Relaxed structures: Fm-3m Mg2Ge(110) on I-42d CuAlS2(110)

4 cells of Mg2Ge(110) on 3 of CuAlS2(110), with [001] along [1-11]; the film is strained by +1.9% and +0.9% in the plane and −0.6% along its normal. The learned potential PET-MAD placed the film on the substrate, for up to three pairs of terminations. DFT then relaxed up to 6 Å on each side of the interface, with the rest of the substrate held and the rest of the film rigid, and the same atoms of each slab alone.

The interface (30 Al, 30 Cu, 40 Ge, 80 Mg and 60 S atoms), relaxed in r2SCAN+rVV10:
240
Lattice="6.4192 0 0 0.1767 18.2177 0 0 0 53.76" pbc="T T F"
S 5.421 5.329 7.18
S 3.34 11.401 7.18
S 1.259 17.474 7.18
S 3.221 2.352 7.553
S 1.14 8.424 7.553
S 5.478 14.497 7.553
Cu 2.865 0.174 8.091
Al 5.089 3.421 8.101
Cu 0.784 6.247 8.091
Al 3.008 9.493 8.101
Cu 5.122 12.319 8.091
Al 0.927 15.566 8.101
Cu 4.534 5.835 9.201
Cu 2.453 11.908 9.201
Cu 0.372 17.98 9.201
S 0.036 2.184 9.361
Al 2.129 3.019 9.382
S 4.375 8.257 9.361
Al 6.468 9.092 9.382
S 2.294 14.329 9.361
Al 4.387 15.164 9.382
S 2.254 5.283 9.453
S 0.174 11.355 9.453
S 4.512 17.428 9.453
Al 3.233 0.011 11.248
S 3.211 2.269 11.248
Cu 5.379 3.022 11.207
Al 1.153 6.083 11.248
S 1.13 8.342 11.248
Cu 3.298 9.095 11.207
Al 5.491 12.156 11.248
S 5.468 14.414 11.248
Cu 1.218 15.167 11.207
S 5.436 5.323 11.277
S 3.356 11.396 11.277
S 1.275 17.468 11.277
Al 0 0 13.12
S 6.427 2.257 13.145
Cu 2.169 3.036 13.12
S 2.205 5.334 13.096
Al 4.338 6.073 13.12
S 4.346 8.33 13.145
Cu 0.088 9.109 13.12
S 0.125 11.406 13.096
Al 2.257 12.145 13.12
S 2.265 14.402 13.145
Cu 4.427 15.181 13.12
S 4.463 17.479 13.096
Cu 3.21 0 14.986
S 3.246 2.297 15.011
Al 5.379 3.036 14.986
S 5.387 5.293 14.961
Cu 1.129 6.073 14.986
S 1.165 8.37 15.011
Al 3.298 9.109 14.986
S 3.306 11.366 14.961
Cu 5.467 12.145 14.986
S 5.503 14.442 15.011
Al 1.217 15.181 14.986
S 1.225 17.439 14.961
S 0.036 2.297 16.827
S 4.375 8.37 16.827
S 2.294 14.442 16.827
Cu 0 0 16.852
Al 2.169 3.036 16.852
S 2.177 5.293 16.877
Cu 4.338 6.073 16.852
Al 0.088 9.109 16.852
S 6.515 11.366 16.877
Cu 2.257 12.145 16.852
Al 4.427 15.181 16.852
S 4.434 17.439 16.877
Al 3.21 0 18.718
S 3.217 2.257 18.693
Cu 5.379 3.036 18.718
S 5.415 5.334 18.742
Al 1.129 6.073 18.718
S 1.137 8.33 18.693
Cu 3.298 9.109 18.718
S 3.334 11.406 18.742
Al 5.467 12.145 18.718
S 5.475 14.402 18.693
Cu 1.217 15.181 18.718
S 1.253 17.479 18.742
S 0.092 2.251 20.526
S 0.143 11.359 20.499
Al 2.242 12.185 20.536
Al 0.02 0 20.609
Cu 2.243 3.043 20.611
S 2.206 5.336 20.575
Al 4.348 6.056 20.632
S 4.25 8.323 20.647
Cu 6.429 9.057 20.572
S 2.302 14.438 20.598
Cu 4.446 15.242 20.556
S 4.462 17.517 20.589
Cu 5.451 12.204 22.273
S 3.396 2.283 22.423
Al 5.515 3.046 22.377
Al 3.077 9.084 22.441
S 3.29 11.379 22.365
S 5.587 14.466 22.376
S 5.449 5.3 22.486
Cu 1.21 6.092 22.502
Al 1.302 15.202 22.471
S 1.216 17.461 22.517
S 0.943 8.39 22.56
Cu 3.418 18.192 22.565
Cu 1.905 12.365 23.824
S 0.328 2.271 24.071
S 6.342 11.481 24.209
Al 2.476 3.204 24.303
S 2.309 5.499 24.387
S 4.037 8.624 24.384
Al 6.215 9.255 24.37
S 2.39 14.484 24.368
Al 4.68 14.978 24.37
S 4.324 17.225 24.438
Cu 6.411 18.206 24.417
Cu 4.556 5.199 24.676
Mg 1.226 6.764 26.34
Mg 4.63 11.553 26.33
Mg 1.25 16.184 26.299
Mg 4.232 2.607 26.447
Mg 4.51 7.208 26.539
Mg 1.09 11.707 26.501
Ge 5.798 14.102 26.502
Mg 1.003 2.595 26.618
Ge 5.803 4.835 26.659
Ge 6.043 0.332 26.807
Ge 6.318 9.218 26.82
Mg 4.594 16.498 26.854
Ge 2.842 11.732 28.593
Ge 2.792 7.113 28.706
Mg 4.481 9.387 28.726
Mg 4.303 14.019 28.708
Mg 1.104 14.067 28.657
Ge 2.736 16.296 28.744
Mg 4.281 0.435 28.837
Ge 2.686 2.643 28.848
Mg 1.064 4.905 28.776
Mg 4.287 4.865 28.831
Mg 1.179 0.369 28.922
Mg 1.381 9.401 28.864
Mg 1.184 11.75 30.942
Mg 4.418 11.736 30.945
Ge 5.874 0.349 31.042
Mg 1.083 2.645 31.037
Mg 4.315 2.644 31.044
Ge 5.946 4.9 31.045
Mg 1.153 7.154 30.983
Mg 4.375 7.166 30.973
Ge 5.996 9.462 31.006
Ge 6.013 14.001 30.968
Mg 1.192 16.261 30.997
Mg 4.42 16.276 30.962
Mg 1.08 0.349 33.232
Mg 4.283 0.345 33.231
Ge 2.706 2.624 33.232
Mg 1.124 4.903 33.232
Mg 4.327 4.9 33.231
Ge 2.75 7.178 33.232
Mg 1.169 9.458 33.232
Mg 4.371 9.454 33.231
Ge 2.794 11.733 33.232
Mg 1.213 14.012 33.232
Mg 4.415 14.009 33.231
Ge 2.838 16.287 33.232
Ge 5.893 0.347 35.462
Mg 1.095 2.623 35.461
Mg 4.312 2.626 35.462
Ge 5.937 4.901 35.462
Mg 1.14 7.177 35.461
Mg 4.356 7.18 35.462
Ge 5.981 9.456 35.462
Mg 1.184 11.731 35.461
Mg 4.4 11.735 35.462
Ge 6.026 14.01 35.462
Mg 1.228 16.286 35.461
Mg 4.444 16.289 35.462
Mg 1.08 0.349 37.692
Mg 4.283 0.345 37.691
Ge 2.706 2.624 37.691
Mg 1.124 4.903 37.692
Mg 4.327 4.9 37.691
Ge 2.75 7.178 37.691
Mg 1.169 9.458 37.692
Mg 4.371 9.454 37.691
Ge 2.794 11.733 37.691
Mg 1.213 14.012 37.692
Mg 4.415 14.009 37.691
Ge 2.838 16.287 37.691
Ge 5.893 0.347 39.921
Mg 1.095 2.623 39.921
Mg 4.312 2.626 39.922
Ge 5.937 4.901 39.921
Mg 1.14 7.177 39.921
Mg 4.356 7.18 39.922
Ge 5.981 9.456 39.921
Mg 1.184 11.731 39.921
Mg 4.4 11.735 39.922
Ge 6.026 14.01 39.921
Mg 1.228 16.286 39.921
Mg 4.444 16.289 39.922
Mg 1.08 0.349 42.151
Mg 4.283 0.345 42.15
Ge 2.706 2.624 42.151
Mg 1.124 4.903 42.151
Mg 4.327 4.9 42.15
Ge 2.75 7.178 42.151
Mg 1.169 9.458 42.151
Mg 4.371 9.454 42.15
Ge 2.794 11.733 42.151
Mg 1.213 14.012 42.151
Mg 4.415 14.009 42.15
Ge 2.838 16.287 42.151
Ge 5.891 0.346 44.437
Mg 1.117 2.623 44.401
Mg 4.287 2.623 44.402
Ge 5.935 4.901 44.437
Mg 1.161 7.177 44.401
Mg 4.331 7.178 44.402
Ge 5.979 9.455 44.437
Mg 1.205 11.732 44.401
Mg 4.375 11.732 44.402
Ge 6.023 14.01 44.437
Mg 1.25 16.286 44.401
Mg 4.419 16.287 44.402
Mg 1.221 0.35 46.529
Mg 4.137 0.337 46.529
Mg 1.265 4.904 46.529
Mg 4.181 4.892 46.529
Mg 4.226 9.446 46.529
Mg 1.309 9.459 46.529
Mg 1.353 14.013 46.529
Mg 4.27 14.001 46.529
Ge 2.703 2.618 46.624
Ge 2.747 7.172 46.624
Ge 2.791 11.727 46.624
Ge 2.836 16.281 46.624

The strained slab of Fm-3m Mg2Ge(110) alone (40 Ge and 80 Mg atoms), relaxed in r2SCAN+rVV10:
120
Lattice="6.4192 0 0 0.1767 18.2177 0 0 0 33.6" pbc="T T F"
Ge 5.902 0.353 6.722
Ge 5.946 4.908 6.722
Ge 5.99 9.462 6.722
Ge 6.034 14.016 6.722
Mg 0.965 2.623 6.847
Mg 4.463 2.637 6.847
Mg 1.009 7.178 6.847
Mg 4.508 7.191 6.847
Mg 1.053 11.732 6.847
Mg 4.552 11.746 6.847
Mg 1.097 16.287 6.847
Mg 4.596 16.3 6.847
Ge 2.715 2.631 8.935
Ge 2.759 7.186 8.935
Ge 2.803 11.74 8.935
Ge 2.847 16.294 8.935
Mg 1.064 0.354 8.974
Mg 4.321 0.354 8.974
Mg 1.109 4.908 8.974
Mg 4.365 4.909 8.974
Mg 1.153 9.463 8.974
Mg 4.409 9.463 8.974
Mg 1.197 14.017 8.974
Mg 4.453 14.018 8.974
Ge 5.903 0.356 11.243
Mg 1.095 2.631 11.211
Mg 4.337 2.635 11.211
Ge 5.947 4.91 11.243
Mg 1.139 7.185 11.211
Mg 4.381 7.19 11.211
Ge 5.991 9.465 11.243
Mg 1.183 11.74 11.211
Mg 4.425 11.744 11.211
Ge 6.036 14.019 11.243
Mg 1.227 16.294 11.211
Mg 4.469 16.298 11.211
Mg 1.091 0.359 13.446
Mg 4.294 0.356 13.445
Ge 2.717 2.635 13.445
Mg 1.136 4.914 13.446
Mg 4.338 4.91 13.445
Ge 2.761 7.189 13.445
Mg 1.18 9.468 13.446
Mg 4.383 9.465 13.445
Ge 2.805 11.744 13.445
Mg 1.224 14.023 13.446
Mg 4.427 14.019 13.445
Ge 2.849 16.298 13.445
Ge 5.904 0.357 15.675
Mg 1.107 2.633 15.675
Mg 4.323 2.637 15.675
Ge 5.949 4.912 15.675
Mg 1.151 7.188 15.675
Mg 4.367 7.191 15.675
Ge 5.993 9.466 15.675
Mg 1.195 11.742 15.675
Mg 4.411 11.746 15.675
Ge 6.037 14.021 15.675
Mg 1.239 16.297 15.675
Mg 4.456 16.3 15.675
Mg 1.091 0.359 17.905
Mg 4.294 0.356 17.904
Ge 2.717 2.635 17.905
Mg 1.136 4.914 17.905
Mg 4.338 4.91 17.904
Ge 2.761 7.189 17.905
Mg 1.18 9.468 17.905
Mg 4.383 9.465 17.904
Ge 2.805 11.744 17.905
Mg 1.224 14.023 17.905
Mg 4.427 14.019 17.904
Ge 2.849 16.298 17.905
Ge 5.904 0.357 20.135
Mg 1.107 2.633 20.134
Mg 4.323 2.637 20.135
Ge 5.949 4.912 20.135
Mg 1.151 7.188 20.134
Mg 4.367 7.191 20.135
Ge 5.993 9.466 20.135
Mg 1.195 11.742 20.134
Mg 4.411 11.746 20.135
Ge 6.037 14.021 20.135
Mg 1.239 16.297 20.134
Mg 4.456 16.3 20.135
Mg 1.091 0.359 22.365
Mg 4.294 0.356 22.364
Ge 2.717 2.635 22.364
Mg 1.136 4.914 22.365
Mg 4.338 4.91 22.364
Ge 2.761 7.189 22.364
Mg 1.18 9.468 22.365
Mg 4.383 9.465 22.364
Ge 2.805 11.744 22.364
Mg 1.224 14.023 22.365
Mg 4.427 14.019 22.364
Ge 2.849 16.298 22.364
Mg 1.128 2.634 24.614
Mg 4.298 2.634 24.615
Mg 1.173 7.188 24.614
Mg 4.342 7.189 24.615
Mg 1.217 11.742 24.614
Mg 4.386 11.743 24.615
Mg 1.261 16.297 24.614
Mg 4.43 16.297 24.615
Ge 5.902 0.357 24.65
Ge 5.946 4.912 24.65
Ge 5.991 9.466 24.65
Ge 6.035 14.02 24.65
Mg 4.149 0.348 26.742
Mg 1.232 0.361 26.742
Mg 1.276 4.915 26.742
Mg 4.193 4.902 26.742
Mg 1.32 9.47 26.742
Mg 4.237 9.457 26.742
Mg 1.365 14.024 26.742
Mg 4.281 14.011 26.742
Ge 2.714 2.629 26.838
Ge 2.759 7.183 26.838
Ge 2.803 11.738 26.838
Ge 2.847 16.292 26.838
